Relaxed structures: TeAsI

Sheets with different numbers of (100) layers were taken from layered TeAsI, stacked as in the bulk. Indices refer to the conventional cell of the ordered crystal (P21/m). Each sheet stands free in vacuum, and its atoms and in-plane lattice relaxed.

A sheet of TeAsI (P21/m), 1 layer, relaxed in HSE06+D3 (VASP):
6
Lattice="6.9668 0 0 0 4.0353 0 0 0 16.7272" pbc="T T F"
I 4.142 1.009 6.404
Te 0.59 3.027 6.801
As 5.352 3.027 8.33
As 1.615 1.009 8.397
Te 6.377 1.009 9.926
I 2.825 3.027 10.324

A sheet of TeAsI (P21/m), 1 layer, relaxed in rVV10 (our DFT code):
6
Lattice="7.1076 0 0 0 4.1152 0 0 0 16.7272" pbc="T T F"
I 4.185 1.029 6.382
Te 0.59 3.086 6.731
As 1.649 1.029 8.356
As 5.459 3.086 8.371
Te 6.518 1.029 9.996
I 2.923 3.086 10.345

A sheet of TeAsI (P21/m), 1 layer, relaxed in r2SCAN+D3(BJ) (our DFT code):
6
Lattice="6.9831 0 0 0 4.0544 0 0 0 16.7272" pbc="T T F"
I 4.135 1.014 6.392
Te 0.592 3.041 6.78
As 5.365 3.041 8.342
As 1.618 1.014 8.386
Te 6.391 1.014 9.948
I 2.848 3.041 10.335

A sheet of TeAsI (P21/m), 2 layers, relaxed in HSE06+D3 (VASP):
12
Lattice="7.004 0 0 0 4.0335 0 0 0 23.4938" pbc="T T F"
I 4.149 1.008 6.274
Te 0.565 3.025 6.628
As 1.6 1.008 8.218
As 5.383 3.025 8.183
Te 6.417 1.008 9.779
I 2.826 3.025 10.114
I 4.349 1.008 13.38
Te 0.759 3.025 13.715
As 1.793 1.008 15.311
As 5.576 3.025 15.276
Te 6.611 1.008 16.866
I 3.027 3.025 17.22

A sheet of TeAsI (P21/m), 2 layers, relaxed in rVV10 (our DFT code):
12
Lattice="7.1767 0 0 0 4.118 0 0 0 23.4938" pbc="T T F"
I 4.219 1.029 6.381
Te 0.561 3.088 6.665
As 1.639 1.029 8.278
As 5.528 3.088 8.347
Te 6.605 1.029 9.979
I 2.94 3.088 10.225
I 4.413 1.029 13.269
Te 0.748 3.088 13.515
As 1.825 1.029 15.147
As 5.714 3.088 15.216
Te 6.792 1.029 16.828
I 3.134 3.088 17.113

A sheet of TeAsI (P21/m), 2 layers, relaxed in r2SCAN+D3(BJ) (our DFT code):
12
Lattice="7.0366 0 0 0 4.0499 0 0 0 23.4938" pbc="T T F"
I 4.159 1.012 6.335
Te 0.573 3.037 6.662
As 1.614 1.012 8.259
As 5.426 3.037 8.262
Te 6.466 1.012 9.871
I 2.871 3.037 10.17
I 4.338 1.012 13.324
Te 0.744 3.037 13.622
As 1.783 1.012 15.232
As 5.596 3.037 15.234
Te 6.636 1.012 16.831
I 3.05 3.037 17.159

A sheet of TeAsI (P21/m), 3 layers, relaxed in HSE06+D3 (VASP):
18
Lattice="7.0304 0 0 0 4.0342 0 0 0 30.2604" pbc="T T F"
I 4.169 1.009 6.213
Te 0.568 3.026 6.55
As 1.609 1.009 8.136
As 5.416 3.026 8.111
Te 6.456 1.009 9.705
I 2.846 3.026 10.021
I 4.355 1.009 13.252
Te 0.732 3.026 13.541
As 1.776 1.009 15.129
As 5.599 3.026 15.131
Te 6.643 1.009 16.72
I 3.02 3.026 17.009
I 4.529 1.009 20.239
Te 0.92 3.026 20.555
As 1.96 1.009 22.149
As 5.767 3.026 22.124
Te 6.807 1.009 23.711
I 3.207 3.026 24.047

A sheet of TeAsI (P21/m), 3 layers, relaxed in rVV10 (our DFT code):
18
Lattice="7.1968 0 0 0 4.1201 0 0 0 30.2604" pbc="T T F"
I 4.229 1.03 6.363
Te 0.562 3.09 6.642
As 1.641 1.03 8.254
As 5.546 3.09 8.322
Te 6.625 1.03 9.954
I 2.951 3.09 10.196
I 4.425 1.03 13.244
Te 0.727 3.09 13.454
As 1.811 1.03 15.079
As 5.739 3.09 15.181
Te 6.824 1.03 16.806
I 3.125 3.09 17.017
I 4.599 1.03 20.065
Te 0.925 3.09 20.307
As 2.004 1.03 21.939
As 5.909 3.09 22.006
Te 6.989 1.03 23.618
I 3.321 3.09 23.897

A sheet of TeAsI (P21/m), 3 layers, relaxed in r2SCAN+D3(BJ) (our DFT code):
18
Lattice="7.0515 0 0 0 4.0493 0 0 0 30.2604" pbc="T T F"
I 4.172 1.012 6.27
Te 0.577 3.037 6.591
As 1.62 1.012 8.187
As 5.445 3.037 8.192
Te 6.487 1.012 9.801
I 2.885 3.037 10.093
I 4.349 1.012 13.248
Te 0.731 3.037 13.51
As 1.776 1.012 15.113
As 5.621 3.037 15.147
Te 6.667 1.012 16.751
I 3.049 3.037 17.012
I 4.513 1.012 20.168
Te 0.911 3.037 20.459
As 1.953 1.012 22.068
As 5.778 3.037 22.073
Te 6.821 1.012 23.67
I 3.226 3.037 23.991

A sheet of TeAsI (P21/m), 4 layers, relaxed in HSE06+D3 (VASP):
24
Lattice="7.0458 0 0 0 4.0355 0 0 0 37.027" pbc="T T F"
I 4.18 1.009 6.187
Te 0.571 3.027 6.514
As 1.611 1.009 8.1
As 5.433 3.027 8.077
Te 6.473 1.009 9.671
I 2.858 3.027 9.974
I 4.367 1.009 13.191
Te 0.736 3.027 13.465
As 1.781 1.009 15.051
As 5.62 3.027 15.059
Te 6.665 1.009 16.646
I 3.034 3.027 16.918
I 4.53 1.009 20.109
Te 0.9 3.027 20.381
As 1.945 1.009 21.968
As 5.784 3.027 21.976
Te 6.829 1.009 23.562
I 3.198 3.027 23.836
I 4.707 1.009 27.053
Te 1.092 3.027 27.356
As 5.954 3.027 28.927
As 2.132 1.009 28.95
Te 6.994 1.009 30.513
I 3.385 3.027 30.84

A sheet of TeAsI (P21/m), 4 layers, relaxed in rVV10 (our DFT code):
24
Lattice="7.2058 0 0 0 4.1211 0 0 0 37.027" pbc="T T F"
I 4.234 1.03 6.34
Te 0.561 3.091 6.615
As 1.641 1.03 8.227
As 5.554 3.091 8.295
Te 6.634 1.03 9.927
I 2.956 3.091 10.166
I 4.43 1.03 13.215
Te 0.728 3.091 13.425
As 1.812 1.03 15.05
As 5.748 3.091 15.15
Te 6.832 1.03 16.775
I 3.131 3.091 16.987
I 4.606 1.03 20.04
Te 0.904 3.091 20.252
As 1.989 1.03 21.877
As 5.924 3.091 21.977
Te 7.009 1.03 23.602
I 3.306 3.091 23.812
I 4.781 1.03 26.861
Te 1.102 3.091 27.1
As 2.183 1.03 28.732
As 6.095 3.091 28.8
Te 7.176 1.03 30.412
I 3.503 3.091 30.687

A sheet of TeAsI (P21/m), 4 layers, relaxed in r2SCAN+D3(BJ) (our DFT code):
24
Lattice="7.0737 0 0 0 4.0508 0 0 0 37.027" pbc="T T F"
I 4.18 1.013 6.299
Te 0.571 3.038 6.605
As 1.616 1.013 8.199
As 5.462 3.038 8.21
Te 6.507 1.013 9.817
I 2.893 3.038 10.092
I 4.363 1.013 13.225
Te 0.73 3.038 13.467
As 1.778 1.013 15.067
As 5.646 3.038 15.11
Te 6.695 1.013 16.711
I 3.064 3.038 16.951
I 4.531 1.013 20.076
Te 0.9 3.038 20.316
As 1.949 1.013 21.917
As 5.816 3.038 21.96
Te 6.865 1.013 23.56
I 3.232 3.038 23.802
I 4.702 1.013 26.935
Te 1.088 3.038 27.21
As 2.133 1.013 28.817
As 5.979 3.038 28.828
Te 7.024 1.013 30.422
I 3.415 3.038 30.728
